Relaxed surfaces of P3Sc3SLi2 (R3m)

Miller indices refer to the conventional cell with roughly a = 3.8 Å, c = 150.4 Å. A slab's termination, or an adsorbate's site, needn't be the most stable one. Unless it was free, the lattice is the bulk crystal's, which may come from another functional.

A (0001) slab (8 Li, 12 P, 4 S and 12 Sc atoms), relaxed in r2SCAN with the first 28 atoms held:
36
Lattice="3.8112 0 0 -1.9056 3.3006 0 0 0 63.3251" pbc="T T F"
P 1.906 1.1 11.776
Sc 0 0 13.202
P 0 2.2 14.808
Sc 1.906 1.1 16.284
P 0 0 17.834
Sc 0 2.2 19.336
P 1.906 1.1 20.869
Sc 0 0 22.383
P 0 2.2 23.911
Sc 1.906 1.1 25.427
P 0 0 26.952
Sc 0 2.2 28.469
P 1.906 1.1 29.991
Sc 0 0 31.511
P 0 2.2 33.029
Sc 1.906 1.1 34.551
P 0 0 36.068
Sc 0 2.2 37.587
P 1.906 1.1 39.108
Sc 0 0 40.612
P 0 2.2 42.148
Sc 1.906 1.1 43.616
P 0 0 45.196
Sc 0 2.2 46.603
S 1.906 1.1 48.214
Li 0 0 49.129
Li 1.906 1.1 50.771
S 0 0 51.57
Li 0 0 7.491
S 0 2.2 8.241
Li 1.906 1.1 9.137
Li 0 2.2 10.735
Li 0 2.2 52.464
Li 0 0 54.06
S 0 2.2 54.956
Li 1.906 1.1 55.721

A (0001) slab (8 Li, 12 P, 4 S and 12 Sc atoms), relaxed in r2SCAN with the first 27 atoms held:
36
Lattice="3.8112 0 0 -1.9056 3.3006 0 0 0 63.3267" pbc="T T F"
Li 0 0 12.557
Li 1.906 1.1 14.16
P 0 0 15.146
Sc 0 2.2 16.572
P 1.906 1.1 18.178
Sc 0 0 19.654
P 0 2.2 21.203
Sc 1.906 1.1 22.706
P 0 0 24.239
Sc 0 2.2 25.753
P 1.906 1.1 27.28
Sc 0 0 28.797
P 0 2.2 30.321
Sc 1.906 1.1 31.839
P 0 0 33.361
Sc 0 2.2 34.881
P 1.906 1.1 36.399
Sc 0 0 37.921
P 0 2.2 39.438
Sc 1.906 1.1 40.957
P 0 0 42.478
Sc 0 2.2 43.982
P 1.906 1.1 45.518
Sc 0 0 46.986
P 0 2.2 48.566
Sc 1.906 1.1 49.973
S 0 0 51.584
Li 0 0 7.557
S 0 2.2 8.309
Li 1.906 1.1 9.206
Li 0 2.2 10.812
S 1.906 1.1 11.685
Li 0 2.2 52.441
Li 0 0 54.066
S 0 2.2 54.958
Li 1.906 1.1 55.711
